Relaxed structures from a DFT study of the reaction O-InMe2* + O3 → O-InMe(CH2-OOOH)* (oxidant's insertion; following O-H* + InMe3 → O-InMe2* + CH4; the grafted In is bonded to one O and one OH of the surface) on α-cristobalite SiO2(101) with 4.9 single silanols per nm²

They can include metastable forms and reference structures, such as a clean host or a free molecule. Learned potentials proposed many of the starting structures, and made any amorphous part.

A slab (C2H21InO67Si32), relaxed in r2SCAN+rVV10 with the first 40 atoms held:
123
Lattice="12.8567 0 0 -2.0524 12.6918 0 0 0 25" pbc="T T F"
H 7.08 2.814 6
H 3.353 5.987 6
H -0.375 9.16 6
H 8.755 12.333 6
H 1.73 0.184 6.474
H 10.859 3.357 6.474
H 7.132 6.53 6.474
H 3.405 9.703 6.474
O 5.86 1.102 7.332
O 2.133 4.275 7.332
O 11.262 7.448 7.332
O 7.535 10.621 7.332
Si 6.589 2.542 7.355
Si 2.862 5.715 7.355
Si -0.866 8.888 7.355
Si 8.264 12.061 7.355
Si 2.254 0.294 7.843
O 9.266 0.518 7.774
Si 11.383 3.467 7.843
O 5.539 3.691 7.774
Si 7.656 6.64 7.843
O 1.812 6.864 7.774
Si 3.929 9.813 7.843
O 10.942 10.037 7.774
O 0 2.816 7.898
O 9.129 5.989 7.898
O 5.402 9.162 7.898
O 1.675 12.335 7.898
Si 5.232 0.017 8.345
O 2.383 1.84 8.29
Si 1.505 3.19 8.345
O 11.512 5.013 8.29
Si 10.634 6.363 8.345
O 7.785 8.186 8.29
Si 6.907 9.536 8.345
O 4.058 11.358 8.29
O 7.806 2.577 8.414
O 4.078 5.75 8.414
O 0.351 8.923 8.414
O 9.48 12.096 8.414
Si 9.099 1.719 8.845
O 10.407 2.667 8.867
Si 5.38 4.895 8.852
O 6.681 5.849 8.864
Si 1.649 8.067 8.862
O 2.956 9.016 8.862
Si 10.778 11.239 8.86
O -0.774 12.192 8.862
O 5.278 0.62 9.842
O 1.546 3.793 9.844
O 10.651 6.998 9.827
O 6.957 10.177 9.817
O 8.82 1.146 10.326
O 5.202 4.34 10.359
O 1.449 7.53 10.374
O 10.57 10.699 10.369
O 0.016 2.15 11.22
O 9.211 5.317 11.243
O 5.464 8.498 11.191
Si 6.255 9.911 11.233
Si 4.576 0.367 11.268
Si 0.855 3.534 11.277
Si 9.989 6.74 11.271
O 1.714 11.666 11.252
O 5.224 11.121 11.525
O 3.608 1.621 11.576
O -0.126 4.773 11.6
O 8.965 7.941 11.616
Si 9.337 1.324 11.844
Si 5.663 4.554 11.897
Si 1.897 7.74 11.922
Si 11.032 10.89 11.915
O 10.795 0.661 11.969
O 3.381 7.136 12.149
O -0.359 10.274 12.138
O 7.13 3.946 12.169
Si 12.298 1.121 12.339
O 9.484 2.879 12.252
O 5.751 6.117 12.298
O -1.744 12.451 12.343
O 5.709 0.345 12.447
O 1.988 3.479 12.441
Si 8.692 4.281 12.384
O 11.152 6.748 12.394
Si 4.928 7.503 12.361
O 1.989 9.287 12.357
O 7.388 9.926 12.384
Si 1.175 10.693 12.461
Si 3.378 2.713 12.745
Si 8.717 9.075 12.749
Si 5.023 12.192 12.717
O 8.299 0.548 12.818
O 4.604 3.758 12.825
Si -0.383 5.884 12.752
O 9.974 10.081 12.842
O 0.87 6.899 12.854
O 12.349 1.924 13.751
O 8.946 4.948 13.848
O 5.165 8.259 13.796
O 1.364 11.409 13.866
H 6.072 8.221 14.133
H 4.872 10.42 14.06
O 4.814 11.386 14.119
O 3.311 1.935 14.182
H -0.465 4.192 14.208
H 9.861 4.927 14.163
O -0.725 5.122 14.151
O 8.345 8.36 14.166
H 8.732 7.496 14.345
H -0.139 1.452 14.521
H 2.432 1.627 14.564
In 4.416 -0.001 15.042
H 6.398 1.777 14.961
O 1.278 0.806 15.275
C 6.027 1.177 15.791
H 6.814 0.539 16.182
H 1.867 10.117 16.275
H 3.709 10.406 16.275
O 1.592 0.3 16.464
H 5.618 1.823 16.565
O 2.918 0.209 16.683
C 2.727 10.646 16.659
H 2.647 11.143 17.615

A slab (C2H21InO67Si32), relaxed in r2SCAN+rVV10 with the first 40 atoms held:
123
Lattice="12.8567 0 0 -2.0524 12.6918 0 0 0 25" pbc="T T F"
H 7.08 2.814 6
H 3.353 5.987 6
H -0.375 9.16 6
H 8.755 12.333 6
H 1.73 0.184 6.474
H 10.859 3.357 6.474
H 7.132 6.53 6.474
H 3.405 9.703 6.474
O 5.86 1.102 7.332
O 2.133 4.275 7.332
O 11.262 7.448 7.332
O 7.535 10.621 7.332
Si 6.589 2.542 7.355
Si 2.862 5.715 7.355
Si -0.866 8.888 7.355
Si 8.264 12.061 7.355
Si 2.254 0.294 7.843
O 9.266 0.518 7.774
Si 11.383 3.467 7.843
O 5.539 3.691 7.774
Si 7.656 6.64 7.843
O 1.812 6.864 7.774
Si 3.929 9.813 7.843
O 10.942 10.037 7.774
O 0 2.816 7.898
O 9.129 5.989 7.898
O 5.402 9.162 7.898
O 1.675 12.335 7.898
Si 5.232 0.017 8.345
O 2.383 1.84 8.29
Si 1.505 3.19 8.345
O 11.512 5.013 8.29
Si 10.634 6.363 8.345
O 7.785 8.186 8.29
Si 6.907 9.536 8.345
O 4.058 11.358 8.29
O 7.806 2.577 8.414
O 4.078 5.75 8.414
O 0.351 8.923 8.414
O 9.48 12.096 8.414
Si 9.104 1.719 8.852
O 10.407 2.674 8.865
Si 5.377 4.891 8.856
O 6.68 5.846 8.865
Si 1.651 8.07 8.861
O 2.958 9.017 8.862
Si 10.777 11.238 8.853
O -0.776 12.191 8.864
O 5.279 0.648 9.826
O 1.519 3.82 9.828
O 10.652 6.995 9.828
O 6.942 10.177 9.821
O 8.9 1.145 10.349
O 10.546 10.674 10.347
O 5.182 4.324 10.359
O 1.463 7.554 10.384
O 9.194 5.325 11.243
O 5.492 8.482 11.213
Si 6.26 9.909 11.249
O 1.751 11.653 11.191
Si 4.582 0.376 11.252
O 0.049 2.165 11.256
Si 0.853 3.573 11.272
Si 9.978 6.744 11.266
O 3.564 1.594 11.556
O -0.148 4.795 11.607
O 8.956 7.95 11.6
O 5.223 11.103 11.573
Si 9.369 1.34 11.886
Si 5.635 4.513 11.904
Si 1.907 7.763 11.933
Si 11.047 10.863 11.876
O 10.841 0.732 12.121
O -0.34 10.243 12.056
O 7.116 3.929 12.156
O 3.386 7.16 12.179
O 9.478 2.902 12.281
O 5.724 6.076 12.304
O -1.695 12.426 12.278
O 5.735 0.392 12.398
Si 12.384 1.113 12.382
O 2.02 3.573 12.391
Si 8.667 4.293 12.385
O 11.133 6.765 12.398
Si 4.946 7.485 12.377
O 2.004 9.307 12.393
O 7.409 9.943 12.387
Si 1.176 10.712 12.402
Si 3.332 2.685 12.731
Si 8.731 9.078 12.743
Si 5.009 12.218 12.726
O 8.318 0.539 12.823
O 4.596 3.695 12.838
Si -0.392 5.915 12.753
O 10.003 10.069 12.833
O 0.864 6.927 12.851
O -0.278 1.799 13.849
O 8.902 4.983 13.845
O 5.221 8.217 13.815
O 1.319 11.538 13.76
H 3.073 0.928 14.068
O 3.045 1.898 14.123
H 6.133 8.167 14.136
O 4.745 11.453 14.15
H 9.81 4.943 14.177
O -0.739 5.186 14.169
O 8.366 8.356 14.159
H 4.993 10.518 14.172
H 0.562 1.633 14.294
H -0.358 4.314 14.324
H 8.742 7.484 14.322
H 5.418 0.928 14.896
H 3.358 8.832 15.312
In 2.197 11.258 15.603
C 5.381 0.74 15.962
C 3.095 9.415 16.192
O 0.409 12.312 16.262
H 6.282 0.384 16.445
H 4.692 1.337 16.541
H 2.376 8.879 16.808
H 3.985 9.635 16.778
O 0.693 12.561 17.575
O 1.797 11.972 17.935

A slab (C2H21InO67Si32), relaxed in r2SCAN+rVV10 with the first 40 atoms held:
123
Lattice="12.8567 0 0 -2.0524 12.6918 0 0 0 25" pbc="T T F"
H 7.08 2.814 6
H 3.353 5.987 6
H -0.375 9.16 6
H 8.755 12.333 6
H 1.73 0.184 6.474
H 10.859 3.357 6.474
H 7.132 6.53 6.474
H 3.405 9.703 6.474
O 5.86 1.102 7.332
O 2.133 4.275 7.332
O 11.262 7.448 7.332
O 7.535 10.621 7.332
Si 6.589 2.542 7.355
Si 2.862 5.715 7.355
Si -0.866 8.888 7.355
Si 8.264 12.061 7.355
Si 2.254 0.294 7.843
O 9.266 0.518 7.774
Si 11.383 3.467 7.843
O 5.539 3.691 7.774
Si 7.656 6.64 7.843
O 1.812 6.864 7.774
Si 3.929 9.813 7.843
O 10.942 10.037 7.774
O 0 2.816 7.898
O 9.129 5.989 7.898
O 5.402 9.162 7.898
O 1.675 12.335 7.898
Si 5.232 0.017 8.345
O 2.383 1.84 8.29
Si 1.505 3.19 8.345
O 11.512 5.013 8.29
Si 10.634 6.363 8.345
O 7.785 8.186 8.29
Si 6.907 9.536 8.345
O 4.058 11.358 8.29
O 7.806 2.577 8.414
O 4.078 5.75 8.414
O 0.351 8.923 8.414
O 9.48 12.096 8.414
Si 9.105 1.718 8.854
O 10.407 2.675 8.865
Si 5.376 4.891 8.858
O 6.68 5.846 8.865
Si 1.651 8.069 8.86
O 2.958 9.017 8.862
Si 10.777 11.238 8.851
O -0.776 12.192 8.864
O 5.278 0.649 9.826
O 1.513 3.83 9.824
O 10.645 6.996 9.828
O 6.945 10.176 9.82
O 10.544 10.667 10.342
O 8.919 1.145 10.356
O 5.178 4.332 10.364
O 1.463 7.545 10.38
Si 4.57 0.388 11.249
O 0.04 2.18 11.249
O 9.177 5.338 11.249
O 5.478 8.491 11.209
Si 6.253 9.914 11.243
O 1.729 11.672 11.192
Si 0.838 3.592 11.265
Si 9.965 6.755 11.266
O 3.566 1.617 11.546
O -0.163 4.813 11.602
O 8.947 7.966 11.596
O 5.22 11.117 11.552
Si 9.369 1.351 11.899
Si 5.62 4.524 11.913
Si 1.901 7.77 11.928
Si 11.041 10.869 11.87
O -0.348 10.252 12.061
O 10.842 0.76 12.174
O 7.101 3.94 12.169
O 3.377 7.169 12.19
O 9.46 2.915 12.286
O 5.711 6.087 12.314
O -1.698 12.435 12.254
O 5.721 0.393 12.399
Si 12.396 1.129 12.388
O 2.004 3.598 12.385
Si 8.651 4.307 12.393
O 11.119 6.78 12.399
Si 4.936 7.499 12.382
O 2.002 9.32 12.363
O 7.394 9.95 12.39
Si 1.17 10.719 12.405
Si 3.31 2.701 12.723
Si 8.722 9.092 12.741
Si 4.999 12.228 12.706
O 8.311 0.538 12.824
O 4.578 3.703 12.845
Si -0.404 5.933 12.751
O 0.852 6.944 12.848
O 9.987 10.091 12.828
O 5.226 8.248 13.809
O 1.348 11.535 13.768
O -0.205 1.799 13.852
O 8.894 4.998 13.851
H 3.167 0.951 14.094
O 2.94 1.897 14.089
H 6.136 8.175 14.133
H 5.022 10.486 14.111
O 4.724 11.41 14.114
H 0.717 1.783 14.152
H 9.803 4.959 14.18
O -0.752 5.205 14.167
O 8.366 8.371 14.16
H -0.356 4.344 14.337
H 8.75 7.504 14.326
H 2.567 8.642 15.094
O -0.406 10.02 15.105
H 5.425 1.205 15.357
In 2.596 11.31 15.468
O -0.727 11.044 15.748
C 2.859 9.243 15.954
C 5.025 0.614 16.18
H 3.894 9.024 16.208
O 0.208 11.63 16.411
H 4.118 1.085 16.552
H 2.22 8.99 16.799
H 5.765 0.557 16.978

A slab (C2H21InO67Si32), relaxed in r2SCAN+rVV10 with the first 40 atoms held:
123
Lattice="12.8567 0 0 -2.0524 12.6918 0 0 0 25" pbc="T T F"
H 7.08 2.814 6
H 3.353 5.987 6
H -0.375 9.16 6
H 8.755 12.333 6
H 1.73 0.184 6.474
H 10.859 3.357 6.474
H 7.132 6.53 6.474
H 3.405 9.703 6.474
O 5.86 1.102 7.332
O 2.133 4.275 7.332
O 11.262 7.448 7.332
O 7.535 10.621 7.332
Si 6.589 2.542 7.355
Si 2.862 5.715 7.355
Si -0.866 8.888 7.355
Si 8.264 12.061 7.355
Si 2.254 0.294 7.843
O 9.266 0.518 7.774
Si 11.383 3.467 7.843
O 5.539 3.691 7.774
Si 7.656 6.64 7.843
O 1.812 6.864 7.774
Si 3.929 9.813 7.843
O 10.942 10.037 7.774
O 0 2.816 7.898
O 9.129 5.989 7.898
O 5.402 9.162 7.898
O 1.675 12.335 7.898
Si 5.232 0.017 8.345
O 2.383 1.84 8.29
Si 1.505 3.19 8.345
O 11.512 5.013 8.29
Si 10.634 6.363 8.345
O 7.785 8.186 8.29
Si 6.907 9.536 8.345
O 4.058 11.358 8.29
O 7.806 2.577 8.414
O 4.078 5.75 8.414
O 0.351 8.923 8.414
O 9.48 12.096 8.414
Si 9.1 1.718 8.851
O 10.407 2.669 8.867
Si 5.378 4.892 8.855
O 6.681 5.848 8.864
Si 1.652 8.068 8.861
O 2.957 9.018 8.862
Si 10.777 11.24 8.852
O -0.775 12.192 8.864
O 5.277 0.648 9.827
O 1.52 3.801 9.838
O 10.652 6.993 9.83
O 6.958 10.182 9.817
O 8.86 1.145 10.344
O 5.192 4.331 10.358
O 1.472 7.541 10.381
O 10.55 10.683 10.352
O 9.228 5.298 11.248
O 5.494 8.479 11.182
Si 6.267 9.901 11.236
O 1.722 11.669 11.178
Si 4.569 0.383 11.25
O 0.03 2.173 11.282
Si 0.864 3.565 11.29
Si 9.992 6.729 11.272
O 3.577 1.613 11.565
O -0.126 4.801 11.614
O 8.956 7.924 11.613
O 5.224 11.091 11.555
Si 9.352 1.315 11.875
Si 5.649 4.527 11.901
Si 1.918 7.767 11.927
Si 11.037 10.866 11.885
O 10.823 0.687 12.047
O -0.35 10.255 12.086
O 7.128 3.935 12.152
O 3.399 7.171 12.185
O 9.472 2.869 12.295
O 5.748 6.092 12.298
O -1.718 12.423 12.321
O 5.724 0.367 12.398
Si 12.346 1.109 12.382
O 2.024 3.558 12.413
Si 8.682 4.275 12.39
O 11.149 6.765 12.401
Si 4.96 7.494 12.363
O 2.01 9.32 12.351
O 7.407 9.925 12.383
Si 1.176 10.718 12.397
Si 8.729 9.062 12.743
Si 4.996 12.2 12.707
O 8.315 0.502 12.828
Si 3.356 2.696 12.755
O 4.601 3.731 12.834
Si -0.373 5.92 12.759
O 9.995 10.061 12.834
O 0.877 6.94 12.854
O 12.485 1.806 13.844
O 8.923 4.968 13.847
O 5.263 8.252 13.786
O 1.366 11.539 13.754
H 3.207 0.955 14.121
H 6.176 8.176 14.104
H 5.027 10.445 14.088
O 4.712 11.365 14.11
O 3.148 1.923 14.158
H 9.831 4.929 14.177
O -0.717 5.192 14.176
O 8.368 8.354 14.169
H -0.315 4.331 14.337
H 8.734 7.477 14.329
H 0.161 1.336 14.501
H 3.48 8.643 15.347
H 1.71 8.705 15.294
O -1.142 11.581 15.255
In 2.619 11.224 15.442
O 1.288 0.076 15.539
O -0.331 10.658 15.526
H 5.39 1.127 15.556
C 2.598 9.114 15.777
C 4.989 0.453 16.313
H 4.053 0.87 16.681
H 2.559 8.89 16.843
H 5.699 0.374 17.136

A slab (C2H21InO64Si32), relaxed in r2SCAN+rVV10 with the first 40 atoms held:
120
Lattice="12.8567 0 0 -2.0524 12.6918 0 0 0 25" pbc="T T F"
H 7.08 2.814 6
H 3.353 5.987 6
H -0.375 9.16 6
H 8.755 12.333 6
H 1.73 0.184 6.474
H 10.859 3.357 6.474
H 7.132 6.53 6.474
H 3.405 9.703 6.474
O 5.86 1.102 7.332
O 2.133 4.275 7.332
O 11.262 7.448 7.332
O 7.535 10.621 7.332
Si 6.589 2.542 7.355
Si 2.862 5.715 7.355
Si -0.866 8.888 7.355
Si 8.264 12.061 7.355
Si 2.254 0.294 7.843
O 9.266 0.518 7.774
Si 11.383 3.467 7.843
O 5.539 3.691 7.774
Si 7.656 6.64 7.843
O 1.812 6.864 7.774
Si 3.929 9.813 7.843
O 10.942 10.037 7.774
O 0 2.816 7.898
O 9.129 5.989 7.898
O 5.402 9.162 7.898
O 1.675 12.335 7.898
Si 5.232 0.017 8.345
O 2.383 1.84 8.29
Si 1.505 3.19 8.345
O 11.512 5.013 8.29
Si 10.634 6.363 8.345
O 7.785 8.186 8.29
Si 6.907 9.536 8.345
O 4.058 11.358 8.29
O 7.806 2.577 8.414
O 4.078 5.75 8.414
O 0.351 8.923 8.414
O 9.48 12.096 8.414
Si 9.105 1.719 8.854
O 10.407 2.675 8.865
Si 5.376 4.891 8.859
O 6.68 5.845 8.865
Si 1.651 8.07 8.863
O 2.959 9.017 8.861
Si 10.777 11.237 8.852
O -0.777 12.192 8.863
O 5.282 0.647 9.826
O 1.513 3.83 9.825
O 10.643 6.994 9.829
O 6.948 10.178 9.819
O 10.547 10.662 10.342
O 8.913 1.147 10.356
O 5.174 4.334 10.365
O 1.466 7.562 10.388
Si 4.555 0.387 11.239
O 0.014 2.198 11.245
O 5.475 8.491 11.203
Si 6.249 9.915 11.237
O 1.704 11.678 11.177
Si 0.832 3.598 11.264
O 9.165 5.344 11.251
Si 9.958 6.759 11.265
O 3.562 1.628 11.522
O 5.213 11.118 11.538
O -0.155 4.833 11.596
O 8.942 7.974 11.589
Si 9.357 1.356 11.9
Si 5.606 4.524 11.917
Si 1.892 7.799 11.94
Si 11.031 10.878 11.873
O -0.361 10.263 12.092
O 10.828 0.767 12.183
O 7.088 3.948 12.179
O 3.368 7.197 12.209
O -1.713 12.449 12.234
O 9.443 2.919 12.288
O 5.691 6.089 12.318
O 5.704 0.385 12.396
Si 12.382 1.14 12.384
O 1.993 3.587 12.389
Si 8.639 4.314 12.397
O 11.109 6.783 12.401
Si 4.931 7.507 12.383
O 1.992 9.348 12.376
O 7.383 9.956 12.389
Si 1.155 10.75 12.418
Si 3.301 2.689 12.718
Si -0.406 5.945 12.749
Si 8.713 9.097 12.736
Si 4.987 12.227 12.689
O 8.295 0.538 12.821
O 4.564 3.701 12.846
O 9.974 10.1 12.83
O 0.839 6.969 12.852
O -0.209 1.807 13.847
O 5.244 8.263 13.805
O 1.338 11.584 13.763
O 8.887 5.005 13.854
H 3.132 0.896 14.028
H 0.711 1.771 14.148
O 2.947 1.854 14.068
H 6.16 8.188 14.115
O 8.347 8.367 14.149
H 5.033 10.466 14.074
O 4.715 11.385 14.094
H 9.797 4.968 14.179
O -0.749 5.208 14.162
H -0.356 4.344 14.323
H 8.73 7.498 14.314
H 3.408 8.707 15.323
H 5.399 1.23 15.417
H 1.645 8.833 15.431
In 2.66 11.315 15.392
C 2.586 9.221 15.819
C 5.02 0.576 16.202
H 4.09 0.997 16.579
H 2.64 9.03 16.889
H 5.747 0.531 17.012

A slab (C2H21InO67Si32), relaxed in r2SCAN+rVV10 with the first 40 atoms held:
123
Lattice="12.8567 0 0 -2.0524 12.6918 0 0 0 25" pbc="T T F"
H 7.08 2.814 6
H 3.353 5.987 6
H -0.375 9.16 6
H 8.755 12.333 6
H 1.73 0.184 6.474
H 10.859 3.357 6.474
H 7.132 6.53 6.474
H 3.405 9.703 6.474
O 5.86 1.102 7.332
O 2.133 4.275 7.332
O 11.262 7.448 7.332
O 7.535 10.621 7.332
Si 6.589 2.542 7.355
Si 2.862 5.715 7.355
Si -0.866 8.888 7.355
Si 8.264 12.061 7.355
Si 2.254 0.294 7.843
O 9.266 0.518 7.774
Si 11.383 3.467 7.843
O 5.539 3.691 7.774
Si 7.656 6.64 7.843
O 1.812 6.864 7.774
Si 3.929 9.813 7.843
O 10.942 10.037 7.774
O 0 2.816 7.898
O 9.129 5.989 7.898
O 5.402 9.162 7.898
O 1.675 12.335 7.898
Si 5.232 0.017 8.345
O 2.383 1.84 8.29
Si 1.505 3.19 8.345
O 11.512 5.013 8.29
Si 10.634 6.363 8.345
O 7.785 8.186 8.29
Si 6.907 9.536 8.345
O 4.058 11.358 8.29
O 7.806 2.577 8.414
O 4.078 5.75 8.414
O 0.351 8.923 8.414
O 9.48 12.096 8.414
Si 9.108 1.719 8.85
Si 10.78 11.239 8.846
O 10.406 2.678 8.865
Si 5.377 4.894 8.851
O 6.681 5.847 8.865
Si 1.645 8.064 8.851
O 2.954 9.014 8.864
O -0.775 12.194 8.862
O 5.249 0.637 9.84
O 1.547 3.839 9.819
O 10.624 7.006 9.828
O 6.967 10.148 9.837
O 8.941 1.126 10.347
O 1.408 7.481 10.336
O 10.568 10.655 10.329
O 5.19 4.33 10.354
O 0.101 2.154 11.206
O 5.477 8.499 11.239
Si 4.592 0.38 11.295
Si 0.884 3.571 11.259
O 9.219 5.354 11.293
Si 10.002 6.776 11.296
Si 6.309 9.887 11.28
O 1.781 11.65 11.274
O -0.144 4.764 11.606
O 5.298 11.116 11.591
O 3.608 1.602 11.662
O 8.991 7.969 11.691
Si -1.745 10.86 11.84
Si 9.449 1.342 11.87
Si 5.672 4.525 11.885
Si 1.935 7.663 11.855
O 3.408 7.013 11.986
O -0.296 10.185 12.007
O 10.917 0.735 12.129
O 7.143 3.9 12.119
O 9.536 2.909 12.233
O -1.59 12.429 12.199
Si 12.475 1.101 12.345
O 5.791 6.084 12.307
Si 4.918 7.447 12.341
O 2.084 9.215 12.262
O 5.785 0.392 12.41
O 2.035 3.571 12.393
Si 8.689 4.273 12.374
O 11.195 6.776 12.384
O 7.426 9.892 12.447
Si 1.226 10.594 12.397
Si -0.363 5.892 12.75
Si 5.08 12.26 12.697
O 8.396 0.556 12.826
Si 3.364 2.738 12.799
O 4.638 3.745 12.849
O 0.926 6.865 12.84
Si 8.81 9.119 12.831
O 10.045 10.155 12.818
O -0.142 1.774 13.812
O 5.046 8.16 13.799
O 1.366 11.222 13.847
O 8.846 4.872 13.885
H 0.779 1.791 14.112
O 4.802 11.491 14.15
O 3.044 2.105 14.244
H 9.747 5.07 14.177
O -0.728 5.175 14.167
H -0.374 4.292 14.317
O 8.766 8.546 14.333
H 5.273 10.65 14.253
H 5.555 7.641 14.453
H 3.757 1.59 14.733
H 8.077 7.954 14.652
H 6.287 4.834 15.01
In 2.752 11.269 15.312
O 6.759 6.762 15.398
C 6.931 5.568 15.522
O 4.552 0.612 15.706
H 2.638 0.365 15.833
H 3.559 8.82 16.015
H 7.716 5.173 16.182
O 3.347 0.158 16.463
C 3.415 9.723 16.605
H 4.353 10.017 17.071
H 2.665 9.548 17.374

A slab (C2H21InO67Si32), relaxed in r2SCAN+rVV10 with the first 40 atoms held:
123
Lattice="12.8567 0 0 -2.0524 12.6918 0 0 0 25" pbc="T T F"
H 7.08 2.814 6
H 3.353 5.987 6
H -0.375 9.16 6
H 8.755 12.333 6
H 1.73 0.184 6.474
H 10.859 3.357 6.474
H 7.132 6.53 6.474
H 3.405 9.703 6.474
O 5.86 1.102 7.332
O 2.133 4.275 7.332
O 11.262 7.448 7.332
O 7.535 10.621 7.332
Si 6.589 2.542 7.355
Si 2.862 5.715 7.355
Si -0.866 8.888 7.355
Si 8.264 12.061 7.355
Si 2.254 0.294 7.843
O 9.266 0.518 7.774
Si 11.383 3.467 7.843
O 5.539 3.691 7.774
Si 7.656 6.64 7.843
O 1.812 6.864 7.774
Si 3.929 9.813 7.843
O 10.942 10.037 7.774
O 0 2.816 7.898
O 9.129 5.989 7.898
O 5.402 9.162 7.898
O 1.675 12.335 7.898
Si 5.232 0.017 8.345
O 2.383 1.84 8.29
Si 1.505 3.19 8.345
O 11.512 5.013 8.29
Si 10.634 6.363 8.345
O 7.785 8.186 8.29
Si 6.907 9.536 8.345
O 4.058 11.358 8.29
O 7.806 2.577 8.414
O 4.078 5.75 8.414
O 0.351 8.923 8.414
O 9.48 12.096 8.414
Si 5.375 4.89 8.848
Si 9.106 1.721 8.854
O 10.408 2.676 8.864
O 6.678 5.846 8.866
Si 1.647 8.066 8.853
O 2.957 9.013 8.865
Si 10.782 11.238 8.854
O -0.776 12.198 8.863
O 5.28 0.645 9.83
O 1.536 3.832 9.82
O 10.65 7.001 9.827
O 6.913 10.161 9.836
O 5.166 4.291 10.333
O 1.417 7.503 10.349
O 8.918 1.169 10.361
O 10.605 10.667 10.352
O 0.058 2.186 11.247
O 1.808 11.641 11.246
Si 4.6 0.383 11.266
Si 0.873 3.586 11.262
O 9.209 5.346 11.266
Si 10.011 6.756 11.282
O 5.516 8.505 11.324
Si 6.284 9.933 11.302
O 3.569 1.59 11.574
O -0.129 4.801 11.599
O 9.001 7.957 11.653
O 5.27 11.132 11.669
Si 9.409 1.357 11.893
Si 5.677 4.472 11.855
Si 1.944 7.681 11.87
Si -1.734 10.871 11.878
O 7.155 3.858 12.046
O 3.409 7.008 12
O 10.879 0.728 12.107
O -0.269 10.248 12.095
O 5.79 6.034 12.249
O 9.54 2.918 12.312
O 2.085 9.226 12.305
O -1.638 12.441 12.258
O 5.746 0.43 12.423
Si 12.426 1.112 12.365
O 2.042 3.577 12.378
Si 8.68 4.281 12.371
O 11.181 6.761 12.395
Si 4.931 7.399 12.354
O 7.464 9.952 12.412
Si 1.275 10.637 12.427
Si 3.361 2.711 12.727
O 8.359 0.582 12.843
O 4.656 3.674 12.826
Si -0.352 5.907 12.762
Si 8.799 9.105 12.777
O 10.066 10.103 12.833
Si 5.04 12.263 12.817
O 0.931 6.884 12.855
O -0.109 1.715 13.849
O 8.908 4.908 13.86
O 5.018 7.962 13.875
O 1.487 11.306 13.853
H -0.382 2.619 14.043
H 8.589 5.803 14.03
H 5.622 8.71 14.054
O 3.144 1.98 14.168
O -0.594 5.143 14.182
O 8.57 8.343 14.196
H 2.224 1.73 14.334
O 4.708 11.635 14.255
H 11.344 5.145 14.475
H 8.04 8.83 14.841
H 3.188 9.256 14.922
H 5.653 10.588 14.973
In 2.811 12.324 14.983
O 6.255 9.827 15.278
H 5.527 2.061 15.877
H 5.341 8.303 15.899
C 2.987 9.434 15.987
O 5.462 9.179 16.307
C 5.121 1.193 16.391
O 2.727 10.541 16.427
H 2.959 8.563 16.657
H 4.161 1.451 16.831
H 5.812 0.846 17.157

A slab (C2H21InO67Si32), relaxed in r2SCAN+rVV10 with the first 40 atoms held:
123
Lattice="12.8567 0 0 -2.0524 12.6918 0 0 0 25" pbc="T T F"
H 7.08 2.814 6
H 3.353 5.987 6
H -0.375 9.16 6
H 8.755 12.333 6
H 1.73 0.184 6.474
H 10.859 3.357 6.474
H 7.132 6.53 6.474
H 3.405 9.703 6.474
O 5.86 1.102 7.332
O 2.133 4.275 7.332
O 11.262 7.448 7.332
O 7.535 10.621 7.332
Si 6.589 2.542 7.355
Si 2.862 5.715 7.355
Si -0.866 8.888 7.355
Si 8.264 12.061 7.355
Si 2.254 0.294 7.843
O 9.266 0.518 7.774
Si 11.383 3.467 7.843
O 5.539 3.691 7.774
Si 7.656 6.64 7.843
O 1.812 6.864 7.774
Si 3.929 9.813 7.843
O 10.942 10.037 7.774
O 0 2.816 7.898
O 9.129 5.989 7.898
O 5.402 9.162 7.898
O 1.675 12.335 7.898
Si 5.232 0.017 8.345
O 2.383 1.84 8.29
Si 1.505 3.19 8.345
O 11.512 5.013 8.29
Si 10.634 6.363 8.345
O 7.785 8.186 8.29
Si 6.907 9.536 8.345
O 4.058 11.358 8.29
O 7.806 2.577 8.414
O 4.078 5.75 8.414
O 0.351 8.923 8.414
O 9.48 12.096 8.414
Si 9.104 1.718 8.855
O 10.408 2.672 8.866
Si 5.381 4.895 8.851
O 6.681 5.851 8.862
Si 1.651 8.067 8.856
O 2.954 9.02 8.862
Si 10.775 11.238 8.852
O -0.775 12.19 8.865
O 5.266 0.629 9.835
O 1.509 3.796 9.84
O 10.66 7.006 9.823
O 6.944 10.2 9.812
O 10.531 10.676 10.345
O 8.896 1.15 10.356
O 5.209 4.342 10.357
O 1.476 7.503 10.361
O 9.244 5.313 11.24
O 5.452 8.538 11.18
Si 6.256 9.941 11.237
Si 4.56 0.442 11.274
O 0.053 2.179 11.342
Si 0.861 3.583 11.301
Si 9.996 6.749 11.264
O 1.678 11.747 11.28
O 3.626 1.73 11.53
O -0.138 4.816 11.611
O 8.949 7.934 11.595
O 5.232 11.143 11.576
Si 9.385 1.335 11.889
Si 5.684 4.584 11.886
Si 1.933 7.75 11.897
Si 11.038 10.841 11.873
O -0.352 10.204 12.028
O 10.85 0.706 12.104
O 7.147 3.963 12.154
O 5.806 6.155 12.246
O 3.409 7.147 12.173
O 9.497 2.894 12.293
O 2.043 9.316 12.264
O -1.69 12.396 12.307
O 5.726 0.426 12.41
Si 12.389 1.088 12.428
O 2.032 3.628 12.415
Si 8.703 4.296 12.388
O 11.152 6.793 12.395
Si 4.961 7.523 12.352
O 7.403 9.94 12.377
Si 1.157 10.675 12.4
Si 3.387 2.795 12.731
Si 8.718 9.065 12.734
Si 4.997 12.26 12.716
O 8.327 0.546 12.842
O 4.615 3.846 12.84
Si -0.374 5.942 12.752
O 0.886 6.953 12.844
O 9.994 10.049 12.83
O 8.943 4.994 13.843
O 5.242 8.261 13.787
O -0.273 1.731 13.906
O 1.274 11.316 13.852
O 3.257 1.89 14.04
H 6.154 8.187 14.107
O 8.338 8.343 14.147
O 4.688 11.45 14.135
H 9.852 4.962 14.174
O -0.722 5.223 14.173
H 5.037 10.543 14.152
H 8.709 7.469 14.311
H -0.302 4.376 14.359
H 0.26 1.225 14.539
H 0.106 12.227 14.556
H 3.03 2.08 14.954
H 2.722 8.562 15.098
O -0.464 12.622 15.283
In 2.606 11.226 15.464
H 5.09 1.217 15.553
C 2.923 9.177 15.973
C 4.662 0.547 16.304
H 3.944 8.998 16.306
O 0.347 12.435 16.404
O 3.335 0.944 16.568
H 2.233 8.905 16.772
H 5.238 0.573 17.232
